Relaxed structures from a DFT study of Ru substituting for Sc at the Σ5 (210)[001] symmetric tilt grain boundary in L12 Al3Sc

They can include metastable forms and reference structures, such as a clean host or a free molecule. Learned potentials proposed many of the starting structures, and made any amorphous part.

A periodic cell (Al81RuSc26), relaxed in r2SCAN:
108
Lattice="12.2598 0 0 0 12.2598 0 0 0 12.2598" pbc="T T T"
Al 1.928 10.23 0.014
Al 12.197 1.903 1.943
Al 10.252 12.219 1.943
Al 4.002 1.982 2.022
Al 8.133 1.998 2.016
Al 1.967 4.009 2.015
Al 6.068 4.045 2.029
Al 10.159 4.023 2.015
Al 4.025 6.082 2.035
Al 8.113 6.089 2.029
Al 12.198 6.083 2.03
Al 1.981 8.139 2.029
Al 6.076 8.132 2.035
Al 10.176 8.157 2.022
Al 4.02 10.176 2.03
Al 8.149 10.19 2.015
Al 12.223 10.226 1.983
Al 1.933 12.193 1.982
Al 6.074 12.219 2.03
Al 10.171 1.987 4.034
Al 10.175 10.183 4.048
Al 1.974 1.982 4.051
Al 6.072 1.997 4.072
Sc 4.014 4.025 4.063
Sc 8.125 4.034 4.066
Sc 12.201 4.038 4.058
Al 1.986 6.081 4.074
Al 6.07 6.087 4.066
Al 10.159 6.087 4.072
Sc 4.019 8.137 4.068
Sc 8.133 8.143 4.063
Sc 12.206 8.125 4.08
Al 1.981 10.176 4.068
Al 6.075 10.171 4.075
Sc 4.033 12.212 4.081
Sc 8.12 12.215 4.056
Sc 12.206 12.209 4.107
Al 4.025 1.997 6.118
Al 8.102 1.999 6.107
Al 12.193 2.009 6.101
Al 1.979 4.046 6.114
Al 6.064 4.039 6.111
Al 10.158 4.054 6.108
Al 4.02 6.088 6.118
Al 8.117 6.093 6.111
Al 12.204 6.091 6.115
Al 1.985 8.132 6.124
Al 6.07 8.139 6.118
Al 10.159 8.134 6.118
Al 4.027 10.172 6.124
Al 8.11 10.178 6.114
Al 12.198 10.175 6.122
Al 1.982 12.219 6.121
Al 6.067 12.213 6.115
Al 10.149 12.222 6.101
Al 10.144 2.014 8.145
Sc 12.189 12.228 8.133
Al 1.969 2 8.176
Al 6.06 1.999 8.151
Sc 4.02 4.036 8.17
Sc 8.103 4.056 8.151
Sc 12.195 4.053 8.152
Al 1.979 6.093 8.159
Al 6.064 6.094 8.166
Al 10.159 6.098 8.152
Sc 4.014 8.143 8.181
Sc 8.122 8.138 8.17
Sc 12.201 8.152 8.167
Al 1.966 10.191 8.197
Al 6.065 10.178 8.158
Al 10.156 10.188 8.175
Sc 4.007 12.216 8.167
Sc 8.104 12.222 8.152
Al 3.986 1.988 10.218
Al 8.101 2.012 10.193
Al 12.17 2.027 10.177
Al 1.969 4.028 10.206
Al 6.061 4.054 10.205
Al 10.146 4.056 10.193
Al 4.025 6.088 10.207
Al 8.104 6.097 10.205
Al 12.195 6.104 10.195
Al 6.069 8.132 10.208
Al 1.973 8.159 10.224
Al 10.17 8.17 10.219
Al 3.998 10.184 10.225
Al 8.129 10.188 10.205
Al 6.053 12.223 10.196
Al 10.127 12.248 10.175
Al 12.194 10.258 10.294
Al 1.899 12.223 10.295
Ru 11.915 0.236 11.911
Al 1.901 1.908 12.243
Al 6.055 2.008 12.242
Al 10.142 2.013 12.216
Sc 4.009 4.039 12.25
Sc 8.107 4.051 12.242
Sc 12.191 4.072 12.237
Al 1.983 6.085 12.246
Al 10.149 6.102 12.241
Sc 8.118 8.149 12.249
Al 6.072 10.175 12.246
Al 10.248 10.256 12.245
Sc 8.083 12.226 12.237
Al 6.067 6.09 12.253
Sc 4.033 8.125 12.255
Sc 12.206 8.098 12.256
Sc 4.06 12.211 12.256

A periodic cell (Al126RuSc41), relaxed in r2SCAN with the first 24 atoms held:
168
Lattice="12.2598 0 0 0 9.1379 0 0 0 26.415" pbc="T T T"
Al 2.043 1.541 0.216
Al 6.13 1.541 0.216
Al 10.217 1.541 0.216
Sc 0 8.482 0.871
Sc 4.087 8.482 0.871
Sc 8.173 8.482 0.871
Al 2.043 4.019 1.262
Al 6.13 4.019 1.262
Al 10.217 4.019 1.262
Al 0 2.273 1.929
Al 4.087 2.273 1.929
Al 8.173 2.273 1.929
Al 0 6.841 24.487
Al 4.087 6.841 24.487
Al 8.173 6.841 24.487
Al 2.043 8.588 25.153
Al 6.13 8.588 25.153
Al 10.217 8.588 25.153
Sc 0 3.913 25.544
Sc 4.087 3.913 25.544
Sc 8.173 3.913 25.544
Al 2.043 6.11 26.199
Al 6.13 6.11 26.199
Al 10.217 6.11 26.199
Al 2.05 6.929 2.252
Al 6.131 6.925 2.258
Al 10.213 6.929 2.252
Al 2.049 0.469 2.857
Al 6.13 0.464 2.865
Al 10.212 0.469 2.858
Sc 0 5.038 2.966
Sc 4.091 5.03 2.976
Sc 8.169 5.03 2.977
Al 0 7.807 3.812
Al 4.09 7.798 3.836
Al 8.168 7.798 3.836
Al 2.047 3.21 3.879
Al 6.128 3.209 3.893
Al 10.208 3.211 3.879
Sc 12.259 1.408 4.724
Sc 4.088 1.393 4.753
Sc 8.168 1.393 4.753
Al 2.047 5.942 4.808
Al 6.129 5.93 4.826
Al 10.211 5.941 4.808
Al 2.045 8.705 5.644
Al 10.213 8.705 5.644
Al 4.093 4.124 5.718
Al 8.162 4.124 5.718
Al 12.258 4.139 5.692
Al 6.128 8.689 5.657
Al 2.045 2.3 6.591
Al 6.128 2.304 6.619
Al 10.212 2.301 6.591
Sc -0.001 6.883 6.565
Sc 4.079 6.866 6.622
Sc 8.177 6.866 6.622
Al 12.258 0.503 7.402
Al 4.077 0.465 7.518
Al 8.179 0.465 7.519
Al 6.129 5.03 7.587
Al 2.027 5.06 7.561
Al 10.23 5.06 7.56
Sc 12.259 3.212 8.407
Al 2.005 7.822 8.417
Al 6.127 7.78 8.409
Al 10.25 7.821 8.415
Sc 4.055 3.2 8.479
Sc 8.201 3.199 8.48
Al 2.025 1.355 9.3
Al 6.129 1.373 9.326
Al 10.231 1.354 9.3
Al 4.019 5.927 9.41
Al 8.236 5.928 9.408
Al 12.257 5.995 9.361
Ru 12.257 8.929 9.756
Al 1.999 4.127 10.331
Al 10.257 4.126 10.331
Sc 4.112 8.656 10.259
Sc 8.142 8.656 10.26
Al 6.126 4.063 10.357
Al 6.125 6.718 10.948
Al 1.877 6.899 10.962
Al 10.374 6.897 10.963
Al 12.258 2.213 11.163
Al 4.02 2.239 11.277
Al 8.235 2.239 11.277
Al 1.796 0.365 11.811
Al 10.463 0.364 11.81
Al 6.127 0.58 11.942
Sc 4.027 5.142 12.305
Sc 8.229 5.143 12.303
Sc 12.258 5.13 12.373
Al 1.972 2.899 12.947
Al 10.282 2.896 12.946
Al 6.125 3.025 12.994
Al 6.13 7.614 13.391
Al 2.019 7.556 13.485
Al 10.238 7.556 13.486
Sc 4.036 0.685 14.036
Sc 8.221 0.686 14.036
Sc 12.258 0.658 14.17
Al 6.13 5.146 14.426
Al 2.047 5.044 14.472
Al 10.212 5.043 14.472
Al 4.074 6.856 15.109
Al 8.184 6.856 15.11
Al 12.258 6.818 15.16
Al 6.13 2.187 15.446
Al 2.051 2.23 15.459
Al 10.208 2.231 15.459
Al 6.132 8.671 16.032
Al 2.052 8.68 16.082
Al 10.209 8.68 16.082
Sc -0.001 4.097 16.205
Sc 4.109 4.109 16.183
Sc 8.151 4.11 16.185
Al 4.086 1.337 17.026
Al 8.172 1.336 17.027
Al -0.001 1.346 17.054
Al 2.049 5.936 17.081
Al 6.131 5.936 17.082
Al 10.211 5.937 17.081
Sc 4.09 7.748 17.947
Sc 8.167 7.748 17.948
Al 2.049 3.211 18.027
Al 6.13 3.204 18.015
Al 10.209 3.212 18.029
Sc -0.001 7.75 17.955
Al 6.13 0.45 18.848
Al 2.046 0.45 18.862
Al 10.212 0.449 18.863
Al 4.088 5.026 18.912
Al 8.168 5.026 18.913
Al 12.258 5.027 18.923
Sc -0.001 2.284 19.814
Sc 4.09 2.283 19.811
Sc 8.168 2.284 19.812
Al 2.044 6.85 19.81
Al 10.213 6.85 19.81
Al 6.128 6.855 19.81
Al 4.087 8.677 20.706
Al 8.171 8.678 20.705
Al 12.259 8.679 20.71
Al 2.042 4.114 20.768
Al 6.128 4.114 20.765
Al 10.214 4.114 20.768
Al 2.043 1.355 21.602
Al 6.129 1.354 21.601
Al 10.215 1.354 21.602
Sc -0.001 5.954 21.674
Sc 4.086 5.953 21.672
Sc 8.171 5.953 21.671
Al 2.042 7.767 22.532
Al 6.128 7.768 22.53
Al 10.213 7.768 22.532
Al 4.086 3.222 22.587
Al 8.172 3.222 22.586
Al 12.258 3.222 22.587
Sc 0 0.454 23.44
Sc 4.086 0.454 23.438
Sc 8.173 0.455 23.437
Al 2.04 5.026 23.555
Al 6.127 5.029 23.554
Al 10.213 5.027 23.554
Al 2.043 2.352 24.161
Al 6.13 2.353 24.161
Al 10.214 2.352 24.161

A periodic cell (Al126RuSc41), relaxed in r2SCAN with the first 24 atoms held:
168
Lattice="12.2598 0 0 0 9.1379 0 0 0 26.415" pbc="T T T"
Al 2.043 1.541 0.216
Al 6.13 1.541 0.216
Al 10.217 1.541 0.216
Sc 0 8.482 0.871
Sc 4.087 8.482 0.871
Sc 8.173 8.482 0.871
Al 2.043 4.019 1.262
Al 6.13 4.019 1.262
Al 10.217 4.019 1.262
Al 0 2.273 1.929
Al 4.087 2.273 1.929
Al 8.173 2.273 1.929
Al 0 6.841 24.487
Al 4.087 6.841 24.487
Al 8.173 6.841 24.487
Al 2.043 8.588 25.153
Al 6.13 8.588 25.153
Al 10.217 8.588 25.153
Sc 0 3.913 25.544
Sc 4.087 3.913 25.544
Sc 8.173 3.913 25.544
Al 2.043 6.11 26.199
Al 6.13 6.11 26.199
Al 10.217 6.11 26.199
Al 2.048 6.907 2.263
Al 6.132 6.905 2.268
Al 10.216 6.906 2.262
Al 2.047 0.443 2.868
Al 6.131 0.443 2.871
Al 10.215 0.443 2.87
Sc 0.002 5.008 2.986
Sc 4.09 5.009 2.995
Sc 8.173 5.008 2.995
Al 0 7.77 3.838
Al 4.085 7.772 3.85
Al 8.176 7.772 3.85
Al 2.045 3.174 3.886
Al 6.129 3.175 3.89
Al 10.214 3.174 3.887
Sc 0 1.352 4.75
Sc 4.093 1.357 4.763
Sc 8.166 1.356 4.764
Al 2.045 5.901 4.828
Al 6.13 5.901 4.843
Al 10.217 5.901 4.828
Al 0 4.07 5.707
Al 4.091 4.081 5.727
Al 8.168 4.08 5.728
Al 2.046 8.648 5.678
Al 10.214 8.65 5.678
Al 6.129 8.651 5.687
Al 2.045 2.24 6.603
Al 6.131 2.244 6.627
Al 10.216 2.24 6.604
Sc 0.001 6.811 6.625
Sc 4.081 6.817 6.649
Sc 8.18 6.817 6.649
Al 0 0.41 7.498
Al 4.092 0.411 7.549
Al 8.17 0.412 7.549
Al 2.045 4.968 7.554
Al 6.131 5 7.613
Al 10.218 4.968 7.555
Sc 0 3.126 8.444
Sc 4.089 3.143 8.473
Sc 8.172 3.144 8.474
Al 2.033 7.698 8.476
Al 10.227 7.699 8.476
Al 6.131 7.753 8.452
Al 2.054 1.308 9.316
Al 6.132 1.322 9.347
Al 10.207 1.309 9.317
Al 0.001 5.854 9.367
Al 4.024 5.871 9.452
Al 8.237 5.87 9.454
Sc 0 8.67 10.219
Al 2.065 4.027 10.315
Al 10.194 4.026 10.318
Sc 4.051 8.61 10.344
Sc 8.208 8.608 10.345
Al 6.128 4.068 10.361
Al 6.128 6.715 10.965
Al 12.258 2.204 11.226
Al 1.808 6.625 11.21
Al 10.449 6.623 11.207
Al 4.07 2.303 11.293
Al 8.189 2.302 11.293
Ru 0.002 4.639 11.666
Al 2.012 0.614 11.94
Al 6.13 0.625 11.948
Al 10.247 0.613 11.94
Sc 4.098 5.202 12.35
Sc 8.162 5.206 12.355
Al 1.979 3.061 12.987
Al 6.129 3.08 13.012
Al 10.277 3.06 12.991
Al 6.123 7.691 13.386
Al 2.195 7.834 13.527
Al 10.056 7.829 13.524
Al 1.49 5.389 13.885
Al 10.783 5.39 13.873
Sc 12.255 0.719 14.088
Sc 4.113 0.797 14.084
Sc 8.143 0.796 14.085
Al 6.128 5.236 14.43
Al 4.108 6.972 15.134
Al 8.139 6.973 15.134
Al 12.257 7.11 15.23
Al 1.99 2.277 15.455
Al 6.128 2.315 15.475
Al 10.263 2.275 15.458
Sc 4 4.212 16.023
Sc 8.256 4.212 16.021
Sc 12.257 4.236 16.138
Al 2.055 8.809 16.118
Al 6.127 8.753 16.05
Al 10.203 8.809 16.119
Al 12.258 1.431 17.049
Al 4.076 1.453 17.023
Al 8.177 1.453 17.024
Al 2.026 6.042 17.007
Al 10.23 6.043 17.009
Al 6.128 5.995 17.054
Sc 4.087 7.83 17.942
Sc 8.166 7.831 17.942
Al 2.035 3.314 17.968
Al 6.128 3.309 17.973
Al 10.22 3.314 17.969
Sc 12.257 7.838 17.985
Al 6.128 0.534 18.825
Al 2.044 0.531 18.859
Al 10.212 0.532 18.858
Al 4.078 5.085 18.852
Al 8.176 5.086 18.852
Al 12.257 5.102 18.893
Sc 4.08 2.353 19.787
Sc 8.175 2.353 19.788
Sc 12.258 2.357 19.794
Al 2.047 6.901 19.787
Al 6.127 6.905 19.78
Al 10.207 6.899 19.786
Al 2.041 4.172 20.747
Al 6.127 4.17 20.726
Al 10.213 4.172 20.747
Al -0.001 8.736 20.711
Al 4.086 8.734 20.696
Al 8.171 8.733 20.696
Al 2.043 1.41 21.596
Al 6.128 1.405 21.588
Al 10.214 1.409 21.595
Sc 4.09 5.992 21.643
Sc 8.166 5.993 21.645
Sc 12.258 5.997 21.655
Al 2.044 7.803 22.521
Al 6.127 7.801 22.523
Al 10.21 7.803 22.522
Al -0.001 3.261 22.58
Al 4.086 3.259 22.573
Al 8.171 3.259 22.573
Sc 4.087 0.481 23.441
Sc 8.172 0.481 23.44
Sc 12.258 0.483 23.443
Al 2.042 5.052 23.541
Al 6.127 5.052 23.541
Al 10.212 5.052 23.542
Al 2.043 2.38 24.156
Al 6.129 2.378 24.153
Al 10.214 2.381 24.156

A periodic cell (Al126RuSc41), relaxed in r2SCAN with the first 24 atoms held:
168
Lattice="12.2598 0 0 0 9.1379 0 0 0 26.415" pbc="T T T"
Al 2.043 1.541 0.216
Al 6.13 1.541 0.216
Al 10.217 1.541 0.216
Sc 0 8.482 0.871
Sc 4.087 8.482 0.871
Sc 8.173 8.482 0.871
Al 2.043 4.019 1.262
Al 6.13 4.019 1.262
Al 10.217 4.019 1.262
Al 0 2.273 1.929
Al 4.087 2.273 1.929
Al 8.173 2.273 1.929
Al 0 6.841 24.487
Al 4.087 6.841 24.487
Al 8.173 6.841 24.487
Al 2.043 8.588 25.153
Al 6.13 8.588 25.153
Al 10.217 8.588 25.153
Sc 0 3.913 25.544
Sc 4.087 3.913 25.544
Sc 8.173 3.913 25.544
Al 2.043 6.11 26.199
Al 6.13 6.11 26.199
Al 10.217 6.11 26.199
Al 2.045 6.927 2.256
Al 6.131 6.927 2.257
Al 10.218 6.926 2.255
Al 2.044 0.462 2.863
Al 6.13 0.464 2.866
Al 10.215 0.461 2.864
Sc 0 5.03 2.978
Sc 4.091 5.03 2.972
Sc 8.169 5.029 2.972
Al -0.001 7.8 3.834
Al 4.084 7.798 3.831
Al 8.174 7.797 3.831
Al 2.044 3.203 3.884
Al 6.127 3.199 3.888
Al 10.211 3.203 3.884
Sc 12.258 1.391 4.744
Sc 4.075 1.384 4.759
Sc 8.18 1.384 4.758
Al 2.047 5.932 4.814
Al 6.128 5.926 4.818
Al 10.21 5.933 4.813
Al 4.083 4.115 5.709
Al 8.172 4.115 5.709
Al 12.257 4.113 5.707
Al 2.034 8.689 5.672
Al 6.128 8.693 5.655
Al 10.224 8.688 5.672
Al 2.033 2.286 6.612
Al 6.127 2.29 6.607
Al 10.222 2.287 6.613
Sc 4.09 6.859 6.606
Sc 8.167 6.859 6.606
Sc 12.258 6.857 6.598
Al 4.074 0.459 7.516
Al 8.182 0.46 7.515
Al 2.038 5.04 7.549
Al 12.258 0.444 7.578
Al 6.128 5.027 7.57
Al 10.218 5.04 7.551
Sc 12.257 3.221 8.438
Al 2.007 7.8 8.449
Al 6.128 7.774 8.398
Al 10.249 7.801 8.449
Sc 4.072 3.2 8.463
Sc 8.183 3.2 8.462
Al 2.011 1.351 9.316
Al 6.127 1.374 9.317
Al 10.243 1.352 9.315
Al 4.055 5.925 9.39
Al 8.2 5.925 9.391
Al 12.257 6.026 9.396
Al 2.024 4.128 10.324
Al 6.126 4.071 10.339
Al 10.227 4.128 10.324
Sc 4.107 8.663 10.253
Sc 8.146 8.664 10.252
Al 6.125 6.727 10.947
Al 1.97 6.829 10.987
Al 10.281 6.827 10.99
Al 12.257 2.26 11.181
Al 4.052 2.248 11.259
Al 8.201 2.248 11.258
Al 1.834 0.386 11.79
Al 10.424 0.383 11.786
Al 6.128 0.574 11.934
Sc 4.08 5.126 12.295
Sc 8.172 5.127 12.295
Sc 12.255 5.092 12.337
Ru 12.258 7.784 12.367
Al 2.021 2.919 12.954
Al 10.231 2.916 12.952
Al 6.125 3.022 12.978
Al 6.127 7.615 13.4
Al 2.258 7.61 13.454
Al 10 7.61 13.456
Sc 8.169 0.75 14.038
Sc 4.088 0.752 14.037
Sc 12.257 0.751 14.1
Al 2.088 5.078 14.44
Al 6.129 5.129 14.449
Al 10.169 5.077 14.44
Al 12.257 6.888 14.9
Al 4.118 6.859 15.154
Al 8.136 6.86 15.152
Al 6.129 2.23 15.461
Al 2.068 2.26 15.463
Al 10.189 2.261 15.462
Sc 12.258 4.143 16.144
Al 2.073 8.704 16.051
Al 6.13 8.697 16.053
Al 10.187 8.705 16.051
Sc 4.109 4.125 16.206
Sc 8.147 4.127 16.206
Al 4.087 1.353 17.03
Al 8.171 1.354 17.03
Al 12.258 1.38 17.031
Al 2.049 5.971 17.04
Al 10.21 5.97 17.04
Al 6.13 5.949 17.107
Sc -0.001 7.771 17.89
Al 2.038 3.242 18.017
Al 6.129 3.224 18.034
Al 10.218 3.242 18.017
Sc 4.092 7.764 17.958
Sc 8.165 7.764 17.959
Al 2.035 0.466 18.844
Al 10.223 0.466 18.844
Al 6.129 0.466 18.859
Al 4.077 5.044 18.919
Al 8.178 5.044 18.919
Al 12.258 5.055 18.884
Sc 4.082 2.296 19.808
Sc 8.175 2.297 19.808
Sc 12.258 2.307 19.805
Al 2.036 6.868 19.793
Al 6.128 6.867 19.817
Al 10.221 6.867 19.793
Al 4.083 8.691 20.706
Al 8.174 8.691 20.707
Al 12.258 8.691 20.687
Al 2.04 4.129 20.759
Al 6.128 4.127 20.769
Al 10.215 4.129 20.759
Al 2.039 1.366 21.595
Al 6.129 1.365 21.602
Al 10.219 1.366 21.596
Sc 4.081 5.964 21.671
Sc 8.175 5.964 21.669
Sc 12.259 5.965 21.661
Al 2.038 7.776 22.524
Al 6.127 7.776 22.531
Al 10.216 7.776 22.524
Al -0.001 3.232 22.58
Al 4.083 3.231 22.586
Al 8.174 3.231 22.586
Sc -0.001 0.458 23.434
Sc 4.083 0.461 23.439
Sc 8.175 0.461 23.44
Al 2.038 5.033 23.551
Al 6.127 5.033 23.552
Al 10.215 5.033 23.551
Al 2.04 2.358 24.159
Al 6.129 2.358 24.159
Al 10.218 2.358 24.159

A slab (Al126RuSc41), relaxed in r2SCAN with the first 24 atoms held:
168
Lattice="12.2598 0 0 0 9.1379 0 0 0 38.92" pbc="T T F"
Al 0.001 6.84 17.536
Al 4.088 6.84 17.536
Al 8.174 6.84 17.536
Al 2.044 8.568 18.208
Al 6.131 8.568 18.208
Al 10.217 8.568 18.208
Sc 0.001 3.914 18.576
Sc 4.088 3.914 18.576
Sc 8.174 3.914 18.576
Al 2.044 6.105 19.265
Al 6.131 6.105 19.265
Al 10.217 6.105 19.265
Al 2.044 1.536 19.653
Al 6.131 1.536 19.653
Al 10.217 1.536 19.653
Sc 0.001 8.483 20.342
Sc 4.088 8.483 20.342
Sc 8.174 8.483 20.342
Al 2.044 3.999 20.71
Al 6.131 3.999 20.71
Al 10.217 3.999 20.71
Al 0.001 2.271 21.382
Al 4.088 2.271 21.382
Al 8.174 2.271 21.382
Al 2.038 7.722 6.491
Al 6.124 7.722 6.491
Al 10.211 7.722 6.491
Sc 4.082 0.465 7.272
Sc 8.169 0.465 7.272
Sc 12.255 0.465 7.272
Al 2.037 5.135 7.479
Al 6.124 5.134 7.479
Al 10.21 5.135 7.479
Al 4.082 6.813 8.111
Al 8.169 6.813 8.111
Al 12.255 6.813 8.111
Al 2.041 2.311 8.267
Al 6.127 2.311 8.267
Al 10.214 2.311 8.267
Al 2.04 8.66 9.119
Al 6.126 8.66 9.119
Al 10.213 8.659 9.119
Sc 4.083 4.132 9.238
Sc 8.169 4.132 9.238
Sc 12.256 4.132 9.238
Al 4.083 1.38 10.037
Al 8.17 1.38 10.037
Al 12.256 1.38 10.036
Al 2.039 5.967 10.127
Al 6.126 5.967 10.127
Al 10.212 5.967 10.127
Al 2.04 3.2 11.014
Al 6.127 3.2 11.014
Al 10.213 3.2 11.014
Sc 4.083 7.79 11.017
Sc 8.169 7.79 11.017
Sc 12.256 7.79 11.017
Al 2.041 0.478 11.905
Al 6.127 0.478 11.905
Al 10.214 0.478 11.905
Al 4.083 5.048 11.951
Al 8.17 5.048 11.951
Al 12.256 5.048 11.951
Sc 4.084 2.301 12.838
Sc 8.171 2.301 12.838
Sc 12.257 2.301 12.838
Al 2.041 6.867 12.859
Al 6.128 6.868 12.858
Al 10.214 6.867 12.858
Al 2.041 4.13 13.799
Al 6.128 4.13 13.799
Al 10.214 4.13 13.799
Al 4.084 8.697 13.765
Al 8.17 8.697 13.765
Al 12.257 8.697 13.765
Al 2.04 1.371 14.644
Al 6.127 1.371 14.644
Al 10.213 1.371 14.644
Sc 4.084 5.966 14.72
Sc 8.171 5.965 14.721
Sc 12.258 5.965 14.721
Al -0.001 3.232 15.618
Al 4.086 3.233 15.618
Al 8.172 3.233 15.618
Al 2.041 7.782 15.586
Al 6.127 7.782 15.586
Al 10.214 7.782 15.586
Sc 0 0.468 16.506
Sc 4.086 0.468 16.507
Sc 8.173 0.468 16.507
Al 2.043 5.037 16.597
Al 6.129 5.037 16.596
Al 10.216 5.037 16.597
Al 2.043 2.37 17.192
Al 6.13 2.37 17.192
Al 10.217 2.37 17.192
Al 2.048 6.943 21.723
Al 6.13 6.943 21.729
Al 10.212 6.943 21.723
Al 2.048 0.469 22.32
Al 6.129 0.471 22.327
Al 10.21 0.469 22.32
Sc 0 5.043 22.4
Sc 4.09 5.039 22.413
Sc 8.17 5.039 22.413
Al 2.045 3.211 23.326
Al 6.127 3.212 23.334
Al 10.21 3.211 23.326
Al -0.001 7.806 23.288
Al 4.088 7.805 23.303
Al 8.17 7.805 23.304
Sc 4.091 1.394 24.211
Sc 8.165 1.395 24.211
Sc 12.258 1.395 24.19
Al 2.048 5.945 24.264
Al 6.128 5.946 24.281
Al 10.209 5.946 24.264
Al 12.258 4.131 25.126
Al 2.046 8.699 25.119
Al 6.128 8.702 25.141
Al 10.21 8.699 25.118
Al 4.09 4.131 25.155
Al 8.165 4.131 25.155
Al 2.049 2.296 26.045
Al 10.208 2.296 26.045
Al 6.128 2.294 26.081
Sc 4.093 6.879 26.088
Sc 8.163 6.88 26.089
Sc 12.258 6.873 26.05
Al 12.257 0.482 26.932
Al 4.097 0.475 27.005
Al 8.157 0.476 27.005
Al 2.05 5.05 26.977
Al 6.128 5.059 27.035
Al 10.206 5.051 26.977
Sc 4.089 3.224 27.903
Sc 8.165 3.224 27.902
Sc 12.255 3.229 27.854
Al 2.037 7.757 27.915
Al 10.219 7.758 27.915
Al 6.128 7.791 27.958
Al 2.048 1.392 28.779
Al 6.128 1.397 28.849
Al 10.206 1.393 28.78
Al 12.258 5.976 28.766
Al 4.076 5.955 28.894
Al 8.178 5.955 28.896
Sc 12.257 8.734 29.618
Al 2.071 4.128 29.689
Al 10.183 4.131 29.691
Al 6.127 4.096 29.809
Sc 4.021 8.678 29.776
Sc 8.234 8.681 29.775
Al 12.255 2.247 30.625
Al 6.127 6.873 30.667
Al 1.837 6.783 30.764
Al 10.416 6.782 30.763
Al 4.042 2.273 30.867
Al 8.213 2.274 30.866
Ru 0 4.757 30.937
Al 1.953 0.632 31.452
Al 6.127 0.584 31.476
Al 10.3 0.632 31.451
Sc 4.078 5.07 31.644
Sc 8.174 5.072 31.647
Al 1.802 3.365 32.275
Al 10.446 3.367 32.276
Al 6.125 3.201 32.424
